Relaxed structures from a DFT study of interstitial H in amorphous InGaZnO4 of low density (5.24 g/cm³)

They can include metastable forms and reference structures, such as a clean host or a free molecule. Learned potentials proposed many of the starting structures, and made any amorphous part.

A periodic cell (Ga24HIn24O96Zn24, charge +1), relaxed in HSE06:
169
Lattice="13.4297 0 0 0 13.4297 0 0 0 13.4297" pbc="T T T"
In 7.798 5.168 0.013
In 11.514 0.262 0.05
O 4.236 2.06 0.059
Zn 4.279 5.94 0.09
O 8.903 9.764 0.234
O 5.439 10.073 0.234
O 7.03 1.78 0.386
O 12.492 2.452 0.819
O 11.377 7.934 0.793
O 9.997 1.555 0.957
H 1.469 12.683 0.965
Ga 9.609 11.256 1.14
O 1.995 0.01 1.26
O 1.937 2.82 1.361
O 8.514 6.456 1.413
In 9.503 8.191 1.549
O 3.376 5.259 1.624
O 12.723 13.098 1.621
Ga 4.797 10.856 1.676
O 5.026 12.808 1.698
O 8.014 3.851 1.757
In 13.237 8.119 1.785
In 0.479 1.388 2.107
Ga 6.731 2.613 2.052
O 8.506 12.302 2.124
Ga 3.506 3.492 2.155
O 3.094 10.748 2.211
In 11.089 2.848 2.357
O 10.704 10.545 2.41
Zn 9.227 0.574 2.451
O 1.694 7.752 2.536
Zn 3.179 12.671 2.677
O 5.122 2.955 2.815
Zn 12.407 11.549 2.843
Zn 8.837 5.168 2.897
O 6.187 10.694 2.874
O 10.763 4.716 3.03
O 0.027 9.862 3.004
O 7.481 1.26 3.061
In 6.642 12.754 3.051
In 2.335 5.991 3.324
Zn 2.057 9.53 3.282
O 12.121 7.294 3.428
O 8.784 8.483 3.451
O 0.414 4.933 3.622
O 12.691 2.254 3.665
O 10.132 1.495 3.903
O 1.716 1.551 3.878
O 2.916 3.939 3.916
Ga 12.102 5.545 3.998
Zn 9.691 10.171 3.989
Ga 1.139 3.307 4.282
Ga 6.607 9.777 4.36
O 6.236 8.019 4.537
O 3.044 12.59 4.522
O 12.154 12.648 4.521
O 8.03 5.542 4.624
Ga 11.746 0.991 4.723
Ga 7.975 7.358 4.703
In 12.689 8.707 4.802
Zn 8.149 1.322 4.928
Zn 4.637 3.253 4.867
O 3.366 6.54 5.008
O 2.919 9.355 5.139
O 8.108 10.649 5.108
O 6.651 13.155 5.086
Ga 2.608 0.739 5.303
Zn 4.476 8.116 5.384
O 11.025 9.82 5.4
O 6.683 2.587 5.564
Zn 3.618 11.145 5.589
O 4.199 1.542 5.708
O 5.477 10.491 5.694
O 11.86 5.535 5.835
O 0.342 10.19 5.852
O 0.554 7.526 6.019
O 0.974 3.629 6.063
In 7.552 4.293 6.247
Ga 6.833 11.654 6.245
O 8.703 7.927 6.278
In 12.199 11.488 6.252
Ga 5.812 1.026 6.447
O 11.82 1.44 6.512
Ga 1.618 9.02 6.452
O 4.717 4.395 6.58
O 8.608 0.74 6.681
In 0.321 5.531 6.731
Ga 3.562 5.816 6.664
O 1.539 0.757 6.773
In 9.48 9.832 6.888
O 9.396 3.722 6.986
Zn 10.01 1.938 7.22
O 4.561 7.357 7.297
In 0.164 2.272 7.361
Zn 10.952 4.694 7.355
O 10.411 11.668 7.36
O 5.848 12.765 7.405
O 3.063 11.633 7.454
O 2.121 5.721 7.798
O 7.18 5.655 7.761
O 7.835 10.944 7.782
O 13.06 11.99 8.044
In 8.877 6.921 8.059
O 5.752 1.792 8.201
Zn 4.873 3.466 8.231
O 12.699 4.101 8.161
O 2.098 8.897 8.193
In 8.897 12.817 8.182
Ga 5.97 6.909 8.335
Ga 4.655 11.714 8.301
In 1.501 12.744 8.281
O 10.069 8.636 8.509
Zn 11.979 13.423 8.545
O 5.265 10.075 8.845
O 10.335 0.814 8.935
Zn 1.359 7.24 8.868
O 0.119 1.127 9.074
O 13.001 6.704 9.14
O 7.363 7.995 9.051
O 10.206 5.766 9.16
In 3.761 8.736 9.408
In 7.223 10.028 9.613
Ga 5.897 0.69 9.652
In 11.326 7.715 9.742
O 7.518 13.206 9.717
O 4.585 12.742 9.834
O 4.494 4.069 9.935
O 5.128 7.014 9.998
In 12.622 4.867 10.098
Zn 3.633 5.699 10.447
O 1.747 12.601 10.364
O 2.467 7.284 10.455
Zn 10.544 1.689 10.605
O 11.026 3.607 10.798
O 8.742 11.021 10.793
Zn 0.584 0.751 10.89
Zn 6.926 7.236 10.95
Ga 3.341 12.007 11.034
Ga 9.804 5.069 11.1
O 3.563 10.128 11.139
O 5.8 1.525 11.273
O 11.443 8.979 11.397
Ga 8.264 12.779 11.355
O 11.367 6.241 11.478
O 6.456 9.103 11.485
O 8.365 6.173 11.564
O 12.161 1.062 11.703
O 9.204 0.882 11.81
In 4.949 3.35 11.849
O 0.118 4.28 11.829
Zn 10.198 10.323 11.902
O 1.62 1.717 12.176
O 3.241 4.763 12.194
Zn 2 7.643 12.299
Ga 4.703 9.184 12.281
Zn 12.246 2.977 12.394
O 9.034 3.792 12.459
Ga 12 7.632 12.553
O 7.059 12.315 12.634
O 3.752 12.846 12.601
In 1.702 3.693 12.928
O 5.849 4.933 12.904
O 3.827 7.724 12.899
Zn 7.209 10.37 12.906
In 5.656 0.344 13.113
Ga 8.694 2.11 13.111
O 0.328 7.713 13.126
O 10.476 11.928 13.091
Ga 2.845 0.906 13.202

A periodic cell (Ga24HIn24O96Zn24, charge -1), relaxed in r2SCAN:
169
Lattice="13.4297 0 0 0 13.4297 0 0 0 13.4297" pbc="T T T"
O 4.231 2.074 0.138
In 7.7 5.277 0.065
Zn 4.229 5.965 0.094
O 8.87 9.791 0.257
O 5.399 10.062 0.287
O 7.033 1.826 0.401
O 12.774 2.814 0.773
O 11.392 8.02 0.809
O 9.996 1.88 0.963
Ga 9.636 11.325 1.097
O 1.943 0.1 1.299
O 1.935 3.007 1.482
O 8.579 6.513 1.462
In 9.532 8.276 1.618
Ga 4.833 10.937 1.724
O 5.083 12.838 1.687
O 12.46 13.227 1.716
O 7.789 4.035 1.815
O 3.604 5.347 1.763
In 13.258 8.194 1.789
In 0.502 1.388 2.049
Ga 6.71 2.622 2.079
O 8.614 12.408 2.115
In 11.234 2.964 2.207
Ga 3.556 3.533 2.179
Zn 9.346 0.711 2.329
O 3.162 10.721 2.316
O 10.703 10.522 2.372
O 1.703 7.793 2.576
Zn 2.93 12.652 2.61
O 6.316 10.725 2.824
O 5.1 2.867 2.889
Zn 8.851 5.181 2.912
Zn 12.404 11.623 2.863
O 10.775 4.775 3.014
O 0.041 9.939 3.031
In 6.714 12.818 3.019
O 7.554 1.31 3.052
Zn 2.074 9.549 3.343
In 2.407 6.037 3.362
O 12.104 7.374 3.412
O 8.723 8.567 3.508
O 12.683 2.286 3.617
O 0.448 4.995 3.592
O 1.703 1.591 3.913
Ga 12.142 5.609 3.925
O 10.083 1.515 3.964
O 2.954 3.99 3.977
Zn 9.705 10.274 3.983
Ga 1.162 3.35 4.245
Ga 6.691 9.765 4.296
O 6.236 8.021 4.55
O 3.079 12.618 4.477
O 12.143 12.679 4.551
Ga 11.717 1.038 4.68
O 8.058 5.537 4.665
Ga 7.97 7.352 4.727
In 12.699 8.766 4.813
Zn 8.246 1.338 4.92
Zn 4.637 3.227 4.889
O 3.413 6.614 5.061
O 8.143 10.675 5.126
O 6.676 13.162 5.075
O 2.915 9.389 5.195
Ga 2.634 0.758 5.278
O 11.017 9.861 5.396
O 6.69 2.569 5.536
Zn 4.515 8.209 5.46
Zn 3.658 11.186 5.536
O 5.495 10.463 5.629
O 4.204 1.551 5.797
O 11.87 5.606 5.758
O 0.338 10.246 5.905
O 0.955 3.678 6.036
O 0.558 7.566 6.026
Ga 6.829 11.648 6.222
In 7.448 4.302 6.269
O 8.677 7.897 6.317
In 12.176 11.544 6.297
Ga 5.873 1.024 6.453
O 11.766 1.501 6.482
Ga 1.613 9.066 6.503
O 4.77 4.416 6.616
O 1.508 0.737 6.721
Ga 3.587 5.838 6.693
O 8.504 0.752 6.753
In 0.304 5.573 6.757
In 9.466 9.805 6.897
O 9.32 3.693 7.006
Zn 10.953 4.514 6.988
Zn 9.965 1.899 7.268
In 0.15 2.271 7.298
O 4.561 7.393 7.36
O 3.061 11.614 7.417
O 10.383 11.65 7.389
O 5.837 12.747 7.388
O 7.156 5.634 7.831
O 2.13 5.729 7.812
O 7.803 10.912 7.781
O 12.58 4.073 8.04
In 8.882 6.872 8.103
O 13.044 12.025 8.105
O 5.787 1.805 8.222
In 8.867 12.783 8.224
Zn 4.859 3.457 8.275
O 2.04 8.894 8.254
Ga 4.639 11.711 8.299
In 1.517 12.763 8.26
Ga 5.966 6.913 8.403
O 10.113 8.586 8.485
Zn 12.009 0.031 8.672
O 5.238 10.057 8.824
Zn 1.314 7.214 8.909
O 10.326 0.791 8.966
O 0.143 1.194 9.064
O 12.96 6.618 9.073
O 7.365 7.988 9.099
O 10.129 5.762 9.343
In 3.738 8.723 9.437
In 7.186 10.036 9.638
Ga 5.895 0.7 9.687
In 11.3 7.632 9.787
O 4.591 12.742 9.828
O 7.478 13.148 9.756
O 4.374 4.034 9.966
In 12.466 4.752 10.018
O 5.098 6.991 10.057
O 1.784 12.673 10.324
Zn 3.566 5.672 10.506
O 2.429 7.268 10.477
Zn 10.525 1.592 10.696
O 8.743 11 10.769
Zn 0.669 0.857 10.876
O 10.923 3.524 10.856
Zn 6.872 7.244 11.025
O 3.532 10.158 11.138
Ga 3.337 12.051 11.054
Ga 9.736 5.077 11.188
O 5.758 1.544 11.293
O 11.421 8.913 11.419
Ga 8.273 12.749 11.402
O 6.402 9.132 11.51
O 0.108 4.049 11.593
O 11.386 6.154 11.568
O 12.201 0.948 11.685
O 8.376 6.33 11.683
O 9.087 0.923 11.797
In 4.826 3.338 11.913
Zn 10.125 10.213 11.904
O 1.689 1.716 12.221
O 3.104 4.789 12.283
Zn 1.976 7.58 12.326
Ga 4.645 9.229 12.312
Zn 12.19 2.824 12.379
O 8.879 3.882 12.445
H 0.11 11.736 12.505
Ga 11.983 7.571 12.592
O 3.787 12.848 12.621
O 7.061 12.292 12.675
O 5.784 5.027 12.794
O 3.784 7.751 12.912
In 1.506 3.676 13.006
Zn 7.163 10.359 12.972
O 10.444 11.866 12.968
In 5.666 0.367 13.149
Ga 8.701 2.174 13.108
In 12.319 12.812 13.107
O 0.322 7.634 13.16
Ga 2.83 0.854 13.335

A periodic cell (Ga24HIn24O96Zn24, charge -1), relaxed in HSE06:
169
Lattice="13.4297 0 0 0 13.4297 0 0 0 13.4297" pbc="T T T"
In 7.675 5.247 0.05
O 4.244 2.062 0.119
Zn 4.218 5.964 0.089
O 8.874 9.817 0.279
O 5.424 10.031 0.301
O 7.042 1.814 0.403
O 12.853 2.854 0.677
O 11.37 8.022 0.833
O 10.001 1.924 0.996
Ga 9.659 11.35 1.111
O 1.982 0.135 1.335
O 8.54 6.502 1.427
O 1.96 3.007 1.478
In 9.482 8.254 1.572
Ga 4.875 10.921 1.729
O 5.104 12.818 1.691
O 12.532 13.216 1.673
O 7.775 4.032 1.801
O 3.617 5.37 1.776
In 13.249 8.222 1.795
O 8.606 12.483 2.025
In 0.518 1.393 2.066
Ga 6.703 2.62 2.072
In 11.319 3.065 2.05
Ga 3.562 3.561 2.183
O 3.211 10.704 2.332
Zn 9.343 0.779 2.385
O 10.709 10.599 2.412
O 1.697 7.797 2.557
Zn 2.975 12.63 2.603
O 6.355 10.722 2.83
O 5.101 2.891 2.875
Zn 8.851 5.178 2.884
Zn 12.412 11.654 2.881
O 10.804 4.799 2.952
O 0.046 9.941 3.041
In 6.749 12.816 2.999
O 7.516 1.322 3.065
In 2.415 6.061 3.342
Zn 2.081 9.546 3.335
O 12.162 7.375 3.422
O 12.568 2.232 3.505
O 8.783 8.515 3.495
O 0.47 4.975 3.552
Ga 12.171 5.608 3.894
O 1.625 1.627 3.966
O 2.985 4.013 3.982
Zn 9.722 10.216 3.997
O 9.983 1.364 4.113
Ga 1.228 3.403 4.277
Ga 6.672 9.774 4.318
O 3.003 12.613 4.481
O 6.257 8.026 4.557
O 12.187 12.695 4.585
Ga 11.684 1.04 4.674
O 8.083 5.537 4.654
Ga 7.991 7.352 4.732
In 12.71 8.773 4.822
Zn 4.667 3.223 4.898
Zn 8.197 1.274 4.969
O 3.378 6.617 5.058
O 8.145 10.634 5.143
O 6.705 13.14 5.064
O 2.907 9.386 5.203
Ga 2.619 0.764 5.277
O 11.027 9.841 5.421
Zn 4.51 8.189 5.451
Zn 3.636 11.194 5.538
O 6.678 2.582 5.579
O 5.486 10.482 5.625
O 4.222 1.516 5.741
O 11.9 5.568 5.714
O 0.33 10.24 5.926
O 0.954 3.707 6.05
O 0.537 7.576 6.054
Ga 6.837 11.644 6.224
In 7.515 4.293 6.255
O 8.706 7.879 6.323
In 12.17 11.537 6.303
Ga 5.865 1.02 6.479
O 11.769 1.597 6.455
Ga 1.61 9.066 6.514
O 4.696 4.401 6.636
Ga 3.556 5.84 6.689
O 1.552 0.779 6.761
O 8.421 0.751 6.848
In 0.294 5.59 6.772
Zn 11.013 4.408 6.887
In 9.469 9.793 6.91
O 9.347 3.675 7.008
Zn 9.944 1.853 7.27
In 0.161 2.283 7.299
O 4.565 7.374 7.334
O 3.063 11.621 7.425
O 10.375 11.637 7.385
O 5.826 12.732 7.372
O 7.16 5.634 7.791
O 2.106 5.759 7.816
O 7.802 10.902 7.793
O 12.598 4.095 8.039
In 8.872 6.871 8.116
O 13.052 12.047 8.088
O 5.713 1.785 8.235
In 1.523 12.764 8.246
In 8.87 12.758 8.246
Zn 4.799 3.443 8.285
O 2.055 8.896 8.259
Ga 4.642 11.704 8.301
Ga 5.955 6.892 8.382
O 10.086 8.589 8.51
Zn 12.036 0.037 8.726
O 5.227 10.05 8.837
Zn 1.296 7.234 8.928
O 10.333 0.758 8.974
O 0.154 1.211 9.06
O 12.936 6.644 9.108
O 7.343 7.971 9.091
O 10.102 5.8 9.387
In 3.733 8.72 9.454
In 7.176 10.012 9.633
Ga 5.883 0.699 9.697
In 11.274 7.638 9.805
O 4.606 12.721 9.836
O 7.481 13.176 9.754
O 4.336 4.025 9.983
In 12.447 4.771 10.007
O 5.078 6.981 10.028
O 1.806 12.671 10.299
Zn 3.535 5.668 10.526
O 2.419 7.285 10.492
Zn 10.497 1.592 10.693
O 10.918 3.53 10.835
O 8.709 11.002 10.781
Zn 0.7 0.85 10.864
Zn 6.851 7.233 11.013
Ga 3.344 12.048 11.057
Ga 9.733 5.086 11.206
O 3.539 10.155 11.152
O 5.753 1.549 11.295
O 11.397 8.906 11.429
Ga 8.239 12.761 11.397
O 0.149 4.039 11.517
O 6.395 9.123 11.502
O 11.377 6.151 11.605
O 12.204 0.92 11.654
O 8.339 6.302 11.688
O 9.093 0.906 11.826
In 4.804 3.333 11.909
Zn 10.124 10.237 11.902
O 1.69 1.71 12.229
Zn 12.24 2.803 12.281
O 3.081 4.779 12.307
Zn 1.96 7.627 12.335
Ga 4.651 9.228 12.324
H 0.166 11.76 12.443
O 8.893 3.873 12.456
Ga 11.964 7.581 12.613
O 3.782 12.855 12.618
O 7.022 12.294 12.65
O 5.766 5.008 12.788
O 3.776 7.757 12.912
In 1.48 3.662 13.005
Zn 7.17 10.365 12.955
O 10.505 11.841 12.986
In 5.661 0.375 13.147
Ga 8.707 2.169 13.125
In 12.361 12.792 13.085
O 0.3 7.683 13.173
Ga 2.835 0.86 13.342

A periodic cell (Ga24HIn24O96Zn24, charge -1), relaxed in r2SCAN:
169
Lattice="13.4297 0 0 0 13.4297 0 0 0 13.4297" pbc="T T T"
In 11.501 0.254 0.018
O 4.205 2.08 0.126
In 7.762 5.206 0.067
Zn 4.299 5.962 0.065
O 8.915 9.747 0.265
O 5.425 10.064 0.272
O 7.014 1.792 0.396
H 13.305 9.872 0.52
O 12.524 2.515 0.701
O 11.351 7.718 0.813
O 9.997 1.599 0.939
Ga 9.652 11.242 1.16
O 1.943 0.106 1.296
O 1.857 3.042 1.404
O 8.393 6.503 1.517
In 9.558 8.163 1.601
In 13.273 8.5 1.646
O 3.545 5.349 1.682
Ga 4.822 10.915 1.708
O 5.089 12.82 1.668
O 8.033 3.846 1.777
O 12.439 13.251 1.793
In 0.507 1.392 2.041
Ga 6.735 2.611 2.071
Ga 3.526 3.543 2.111
O 8.596 12.31 2.185
In 11.128 2.916 2.264
O 3.164 10.709 2.319
O 10.757 10.489 2.407
Zn 9.309 0.592 2.466
O 1.653 7.853 2.561
Zn 2.879 12.611 2.611
O 5.125 2.953 2.829
O 6.277 10.696 2.842
O 10.79 4.809 2.923
Zn 8.847 5.17 2.915
Zn 12.442 11.619 2.884
In 6.675 12.774 3.04
O 7.53 1.269 3.063
In 2.363 6.084 3.281
O 12.153 7.48 3.342
O 0.102 10.056 3.274
Zn 2.063 9.56 3.378
O 0.458 5.012 3.537
O 8.768 8.52 3.488
O 12.706 2.336 3.597
Ga 12.172 5.709 3.785
O 1.702 1.595 3.886
O 10.128 1.597 3.904
O 2.94 3.986 3.899
Zn 9.725 10.204 3.993
Ga 1.145 3.367 4.203
Ga 6.659 9.767 4.33
O 3.059 12.612 4.479
O 8.029 5.526 4.639
O 6.238 8.017 4.56
O 12.126 12.714 4.586
Ga 11.76 1.075 4.675
Ga 7.975 7.347 4.708
Zn 4.597 3.244 4.839
In 12.734 8.784 4.826
Zn 8.188 1.344 4.927
O 3.414 6.576 5.004
O 8.134 10.657 5.126
O 6.646 13.156 5.089
O 2.923 9.387 5.227
Ga 2.606 0.758 5.262
Zn 4.491 8.174 5.429
O 11.023 9.861 5.423
O 6.673 2.555 5.536
Zn 3.644 11.187 5.549
O 11.904 5.619 5.634
O 5.487 10.479 5.659
O 4.181 1.563 5.758
O 0.997 3.679 6.001
O 0.605 7.56 6.007
O 0.308 10.222 6.082
In 7.426 4.302 6.248
Ga 6.837 11.643 6.24
O 8.694 7.884 6.299
In 12.172 11.551 6.318
Ga 5.819 1.012 6.441
O 11.785 1.601 6.45
Ga 1.626 9.061 6.541
O 4.778 4.406 6.571
O 1.509 0.744 6.729
O 8.586 0.725 6.69
In 0.324 5.581 6.676
Ga 3.583 5.826 6.651
Zn 10.979 4.499 6.804
O 9.33 3.715 6.941
In 9.477 9.799 6.902
Zn 9.98 1.929 7.231
In 0.181 2.306 7.298
O 4.57 7.365 7.33
O 3.072 11.624 7.435
O 10.391 11.638 7.423
O 5.851 12.749 7.413
O 7.165 5.622 7.816
O 2.136 5.708 7.782
O 7.814 10.914 7.791
O 12.582 4.121 7.963
In 8.904 6.857 8.076
O 13.027 12.085 8.129
O 5.791 1.789 8.209
Zn 4.883 3.456 8.231
In 8.883 12.791 8.208
O 2.075 8.881 8.28
Ga 4.657 11.685 8.309
In 1.516 12.757 8.264
Ga 5.983 6.913 8.372
O 10.09 8.598 8.509
Zn 12.016 0.094 8.695
O 5.27 10.042 8.839
O 10.315 0.833 8.925
Zn 1.334 7.191 8.898
O 0.148 1.251 9.083
O 12.956 6.677 9.052
O 7.386 7.974 9.082
O 10.131 5.775 9.324
In 3.763 8.707 9.454
In 7.233 10.015 9.645
Ga 5.908 0.677 9.673
In 11.301 7.671 9.809
O 4.594 12.733 9.832
O 7.521 13.165 9.764
O 4.445 4.01 9.938
In 12.465 4.808 9.936
O 5.142 6.974 10.039
O 1.76 12.65 10.344
Zn 3.621 5.652 10.434
O 2.477 7.227 10.447
Zn 10.474 1.672 10.616
O 10.944 3.545 10.779
O 8.794 10.979 10.804
Zn 0.637 0.823 10.892
Zn 6.91 7.235 11.001
Ga 3.333 12.035 11.049
Ga 9.757 5.078 11.148
O 3.56 10.155 11.137
O 5.793 1.511 11.293
Ga 8.302 12.718 11.407
O 0.155 4.092 11.515
O 11.381 6.108 11.512
O 11.453 8.871 11.49
O 6.441 9.114 11.51
O 12.15 0.99 11.633
O 8.362 6.252 11.678
O 9.178 0.875 11.834
In 4.877 3.311 11.892
Zn 10.212 10.227 11.964
O 1.674 1.718 12.198
O 3.2 4.789 12.215
Zn 12.233 2.95 12.274
Zn 1.995 7.456 12.317
Ga 4.671 9.217 12.305
O 8.977 3.817 12.465
Ga 12.043 7.45 12.61
O 3.769 12.848 12.613
O 7.076 12.277 12.672
In 1.6 3.714 12.891
O 5.834 4.92 12.88
O 3.82 7.723 12.868
Zn 7.207 10.335 12.976
In 5.65 0.326 13.146
Ga 8.674 2.131 13.122
O 0.359 7.249 13.107
O 10.42 11.926 13.056
Ga 2.811 0.855 13.321

A periodic cell (Ga24HIn24O96Zn24, charge -1), relaxed in HSE06:
169
Lattice="13.4297 0 0 0 13.4297 0 0 0 13.4297" pbc="T T T"
In 11.522 0.246 0.037
In 7.739 5.179 0.047
O 4.226 2.049 0.076
Zn 4.287 5.956 0.074
O 8.907 9.766 0.281
O 5.439 10.043 0.282
O 7.028 1.766 0.404
H 13.285 9.88 0.542
O 12.545 2.528 0.721
O 11.323 7.749 0.821
O 10.02 1.612 0.922
Ga 9.652 11.255 1.174
O 1.963 0.127 1.308
O 1.89 3.041 1.385
O 8.365 6.483 1.48
In 9.501 8.14 1.55
O 3.542 5.374 1.708
In 13.26 8.506 1.658
Ga 4.841 10.917 1.704
O 5.109 12.813 1.659
O 8.004 3.846 1.761
O 12.479 13.266 1.791
In 0.527 1.406 2.042
Ga 6.72 2.607 2.062
Ga 3.514 3.577 2.143
O 8.568 12.353 2.126
In 11.154 2.908 2.27
O 3.186 10.706 2.317
Zn 9.285 0.629 2.443
O 10.75 10.564 2.445
O 1.643 7.856 2.549
Zn 2.881 12.598 2.613
O 5.115 2.968 2.819
O 10.794 4.797 2.911
Zn 8.841 5.162 2.89
O 6.278 10.705 2.856
Zn 12.44 11.637 2.906
In 6.682 12.779 3.032
O 7.514 1.282 3.073
In 2.338 6.097 3.278
O 12.185 7.472 3.35
O 0.101 10.057 3.292
Zn 2.063 9.562 3.363
O 0.458 5.005 3.528
O 8.809 8.47 3.47
O 12.716 2.33 3.597
Ga 12.172 5.702 3.779
O 1.695 1.606 3.898
O 10.143 1.592 3.888
O 2.928 3.996 3.912
Zn 9.735 10.147 4.004
Ga 1.14 3.372 4.215
Ga 6.637 9.778 4.345
O 3.013 12.602 4.489
O 8.037 5.527 4.629
O 6.25 8.025 4.556
O 12.138 12.728 4.625
Ga 11.764 1.084 4.683
Ga 7.985 7.348 4.708
Zn 4.589 3.25 4.85
In 12.738 8.781 4.828
Zn 8.182 1.33 4.934
O 3.382 6.569 4.998
O 8.133 10.628 5.131
O 6.666 13.151 5.082
O 2.917 9.379 5.227
Ga 2.601 0.759 5.263
Zn 4.483 8.147 5.409
O 11.027 9.839 5.442
O 6.694 2.56 5.573
O 11.918 5.594 5.624
Zn 3.63 11.183 5.555
O 4.197 1.541 5.715
O 5.484 10.497 5.663
O 0.983 3.682 6.008
O 0.587 7.558 6.021
O 0.297 10.204 6.098
In 7.486 4.298 6.239
Ga 6.849 11.644 6.236
O 8.708 7.873 6.301
In 12.17 11.532 6.325
Ga 5.813 1.009 6.437
O 11.801 1.658 6.443
Ga 1.623 9.049 6.539
O 4.725 4.39 6.58
Ga 3.563 5.822 6.645
O 8.636 0.686 6.675
In 0.325 5.579 6.668
O 1.553 0.781 6.766
Zn 11.025 4.458 6.806
O 9.358 3.708 6.949
In 9.483 9.785 6.913
Zn 9.988 1.913 7.246
In 0.193 2.316 7.315
O 4.578 7.343 7.298
O 3.079 11.632 7.444
O 10.406 11.605 7.448
O 5.853 12.746 7.397
O 7.169 5.627 7.782
O 2.117 5.722 7.774
O 7.822 10.913 7.791
O 12.613 4.142 7.993
In 8.896 6.861 8.083
O 13.047 12.108 8.102
O 5.762 1.775 8.203
Zn 4.854 3.441 8.234
In 8.905 12.776 8.202
Ga 5.978 6.905 8.349
O 2.094 8.872 8.271
Ga 4.668 11.687 8.303
In 1.53 12.76 8.255
O 10.082 8.587 8.516
Zn 12.034 0.095 8.71
O 5.264 10.043 8.848
O 10.325 0.815 8.937
Zn 1.327 7.197 8.906
O 0.143 1.267 9.091
O 12.95 6.692 9.121
O 7.373 7.971 9.068
O 10.11 5.793 9.34
In 3.759 8.713 9.463
In 7.226 10.005 9.634
Ga 5.91 0.676 9.665
O 7.532 13.181 9.731
In 11.282 7.671 9.823
O 4.603 12.727 9.828
O 4.431 4.006 9.944
In 12.467 4.82 9.965
O 5.133 6.978 10.008
O 1.771 12.647 10.326
Zn 3.621 5.658 10.452
O 2.478 7.241 10.45
Zn 10.475 1.673 10.626
O 10.946 3.555 10.787
O 8.769 10.982 10.806
Zn 0.642 0.815 10.892
Zn 6.899 7.238 10.986
Ga 3.339 12.031 11.041
O 3.568 10.151 11.141
Ga 9.748 5.083 11.152
O 5.812 1.516 11.278
Ga 8.274 12.73 11.379
O 0.153 4.101 11.538
O 11.357 6.119 11.533
O 11.431 8.875 11.488
O 6.433 9.114 11.498
O 12.148 0.992 11.659
O 8.332 6.229 11.672
O 9.166 0.866 11.827
In 4.877 3.304 11.877
Zn 10.221 10.263 11.962
O 1.676 1.708 12.2
O 3.198 4.777 12.224
Zn 12.233 2.952 12.291
Zn 1.979 7.496 12.314
Ga 4.673 9.215 12.315
O 8.96 3.805 12.453
Ga 12.022 7.47 12.621
O 7.045 12.281 12.628
O 3.768 12.841 12.602
In 1.612 3.695 12.878
O 5.817 4.903 12.876
O 3.816 7.723 12.863
Zn 7.206 10.347 12.953
In 5.648 0.331 13.13
Ga 8.675 2.121 13.116
O 0.338 7.289 13.104
O 10.452 11.924 13.081
Ga 2.819 0.847 13.316
